Relaxed structures from a DFT study of these cases:
- Si in place of one Cu atom in the top plane of the Cu(110) surface
- Si in place of one Cu atom 1.2 Å below the Cu(110) surface
- Si in place of one Cu atom 2.5 Å below the Cu(110) surface
- Si in place of one Cu atom 3.7 Å below the Cu(110) surface

They can include metastable forms, forms that only their symmetry keeps from distorting, and reference structures, such as a clean host or a free molecule. Many lattices were held, and may come from another functional. Learned potentials proposed many of the starting structures, and made any amorphous part.

A slab (53 Cu and 1 Si atoms), relaxed in rev-vdW-DF2 with the first 18 atoms held:
54
Lattice="7.6515 0 0 -2.5505 7.2139 0 0 0 23.7" pbc="T T F"
Cu 0 0 5.5
Cu 3.401 1.202 5.5
Cu -0.85 2.405 5.5
Cu 2.551 3.607 5.5
Cu -1.7 4.809 5.5
Cu 1.7 6.012 5.5
Cu 5.526 0.601 6.775
Cu 1.275 1.803 6.775
Cu 4.676 3.006 6.775
Cu 0.425 4.208 6.775
Cu 3.826 5.41 6.775
Cu -0.425 6.613 6.775
Cu 0 0 8.05
Cu 3.401 1.202 8.05
Cu -0.85 2.405 8.05
Cu 2.551 3.607 8.05
Cu -1.7 4.809 8.05
Cu 1.7 6.012 8.05
Cu 5.526 0.604 9.326
Cu 1.275 1.804 9.326
Cu 4.678 3.006 9.325
Cu 0.423 4.208 9.325
Cu 3.826 5.41 9.326
Cu -0.425 6.61 9.326
Cu 0 0 10.594
Cu 3.401 1.203 10.604
Cu -0.848 2.404 10.613
Cu 2.551 3.607 10.607
Cu 5.949 4.81 10.613
Cu 1.7 6.011 10.604
Cu 5.523 0.604 11.879
Cu 1.279 1.809 11.887
Cu 4.676 3.006 11.884
Cu 0.425 4.208 11.884
Cu 3.822 5.405 11.887
Cu -0.422 6.61 11.879
Cu 0 0 13.119
Cu 3.41 1.205 13.152
Cu 6.798 2.409 13.155
Cu 2.55 3.607 13.161
Cu -1.697 4.805 13.155
Cu 1.691 6.009 13.152
Cu 5.531 0.583 14.485
Cu 1.274 1.793 14.493
Cu 4.694 3.018 14.485
Cu 0.407 4.196 14.485
Cu 3.827 5.421 14.493
Cu -0.43 6.632 14.485
Si 0 0 15.597
Cu 3.424 1.216 15.629
Cu 2.551 3.607 15.627
Cu 1.677 5.998 15.629
Cu 6.81 2.357 15.673
Cu -1.709 4.857 15.673

A slab (53 Cu and 1 Si atoms), relaxed in rev-vdW-DF2 with the first 18 atoms held:
54
Lattice="7.6515 0 0 -2.5505 7.2139 0 0 0 23.7" pbc="T T F"
Cu 0 0 5.5
Cu 3.401 1.202 5.5
Cu -0.85 2.405 5.5
Cu 2.551 3.607 5.5
Cu -1.7 4.809 5.5
Cu 1.7 6.012 5.5
Cu 5.526 0.601 6.775
Cu 1.275 1.803 6.775
Cu 4.676 3.006 6.775
Cu 0.425 4.208 6.775
Cu 3.826 5.41 6.775
Cu -0.425 6.613 6.775
Cu 0 0 8.05
Cu 3.401 1.202 8.05
Cu -0.85 2.405 8.05
Cu 2.551 3.607 8.05
Cu -1.7 4.809 8.05
Cu 1.7 6.012 8.05
Cu 5.526 0.602 9.322
Cu 1.274 1.803 9.321
Cu 4.675 3.006 9.324
Cu 0.425 4.209 9.345
Cu 3.827 5.41 9.324
Cu -0.423 6.614 9.321
Cu 3.404 1.203 10.598
Cu -0.849 2.409 10.602
Cu 2.548 3.609 10.599
Cu -1.697 4.807 10.599
Cu 1.7 6.009 10.602
Cu 5.098 7.213 10.598
Cu 5.527 0.602 11.884
Cu 1.279 1.793 11.861
Cu 4.675 3.007 11.876
Cu 0.426 4.208 11.934
Cu 3.827 5.409 11.876
Cu -0.427 6.623 11.86
Cu 0 0.001 13.143
Cu 3.402 1.2 13.143
Cu -0.848 2.404 13.137
Cu 2.546 3.607 13.133
Cu -1.694 4.808 13.132
Cu 1.7 6.013 13.136
Cu 5.528 0.6 14.466
Cu 1.28 1.802 14.468
Cu 4.661 3.001 14.458
Cu 3.843 5.412 14.458
Cu -0.428 6.611 14.468
Si 0.427 4.207 14.583
Cu 3.422 1.204 15.626
Cu -0.852 2.411 15.613
Cu 2.55 3.619 15.616
Cu 5.956 4.793 15.615
Cu 1.706 6.002 15.613
Cu 5.083 7.208 15.627

A slab (53 Cu and 1 Si atoms), relaxed in rev-vdW-DF2 with the first 18 atoms held:
54
Lattice="7.6515 0 0 -2.5505 7.2139 0 0 0 23.7" pbc="T T F"
Cu 0 0 5.5
Cu 3.401 1.202 5.5
Cu -0.85 2.405 5.5
Cu 2.551 3.607 5.5
Cu -1.7 4.809 5.5
Cu 1.7 6.012 5.5
Cu 5.526 0.601 6.775
Cu 1.275 1.803 6.775
Cu 4.676 3.006 6.775
Cu 0.425 4.208 6.775
Cu 3.826 5.41 6.775
Cu -0.425 6.613 6.775
Cu 0 0 8.05
Cu 3.401 1.202 8.05
Cu -0.85 2.405 8.05
Cu 2.551 3.607 8.05
Cu -1.7 4.809 8.05
Cu 1.7 6.012 8.05
Cu 5.528 0.602 9.327
Cu 1.279 1.803 9.328
Cu 4.673 3.002 9.321
Cu 0.428 4.212 9.321
Cu 3.822 5.411 9.328
Cu -0.427 6.612 9.327
Cu 0 0 10.601
Cu 3.404 1.198 10.603
Cu -0.851 2.418 10.588
Cu 2.551 3.607 10.606
Cu 5.953 4.796 10.588
Cu 1.698 6.015 10.603
Cu 5.539 0.6 11.882
Cu 1.271 1.799 11.888
Cu 4.677 3.003 11.878
Cu 0.424 4.21 11.878
Cu 3.83 5.414 11.888
Cu -0.438 6.612 11.882
Cu 3.419 1.205 13.143
Cu 2.551 3.606 13.142
Cu 1.683 6.007 13.143
Si -2.55 7.213 13.117
Cu -0.846 2.4 13.152
Cu 5.947 4.811 13.152
Cu 5.533 0.605 14.464
Cu 1.275 1.804 14.466
Cu 4.678 3.005 14.468
Cu 0.423 4.207 14.468
Cu 3.827 5.409 14.466
Cu -0.432 6.608 14.464
Cu 0 -0.001 15.588
Cu 3.4 1.196 15.614
Cu -0.849 2.414 15.647
Cu 2.551 3.606 15.617
Cu 5.951 4.799 15.647
Cu 1.701 6.017 15.614

A slab (53 Cu and 1 Si atoms), relaxed in rev-vdW-DF2 with the first 18 atoms held:
54
Lattice="7.6515 0 0 -2.5505 7.2139 0 0 0 23.7" pbc="T T F"
Cu 0 0 5.5
Cu 3.401 1.202 5.5
Cu -0.85 2.405 5.5
Cu 2.551 3.607 5.5
Cu -1.7 4.809 5.5
Cu 1.7 6.012 5.5
Cu 5.526 0.601 6.775
Cu 1.275 1.803 6.775
Cu 4.676 3.006 6.775
Cu 0.425 4.208 6.775
Cu 3.826 5.41 6.775
Cu -0.425 6.613 6.775
Cu 0 0 8.05
Cu 3.401 1.202 8.05
Cu -0.85 2.405 8.05
Cu 2.551 3.607 8.05
Cu -1.7 4.809 8.05
Cu 1.7 6.012 8.05
Cu 5.522 0.603 9.329
Cu 1.275 1.803 9.329
Cu 4.681 3.004 9.329
Cu 0.422 4.218 9.312
Cu 3.826 5.41 9.327
Cu -0.422 6.602 9.312
Cu 0.001 0.003 10.6
Cu 3.391 1.205 10.6
Cu -0.841 2.401 10.6
Cu 2.549 3.604 10.6
Cu -1.696 4.807 10.603
Cu 1.697 6.013 10.603
Cu 5.509 0.597 11.879
Si 1.276 1.803 11.879
Cu 4.693 3.01 11.879
Cu 0.429 4.204 11.881
Cu 3.826 5.41 11.883
Cu -0.428 6.616 11.881
Cu 0.009 0.01 13.137
Cu 3.381 1.201 13.139
Cu -0.83 2.406 13.139
Cu 2.542 3.596 13.137
Cu -1.691 4.812 13.151
Cu 1.691 6.008 13.151
Cu 5.523 0.606 14.445
Cu 4.679 3.001 14.445
Cu 3.826 5.41 14.443
Cu 1.275 1.803 14.483
Cu 0.425 4.221 14.501
Cu -0.425 6.599 14.501
Cu 3.413 1.205 15.616
Cu 6.789 2.402 15.616
Cu 2.571 3.612 15.616
Cu 5.924 4.797 15.629
Cu 1.727 6.024 15.629
Cu 5.081 7.208 15.616
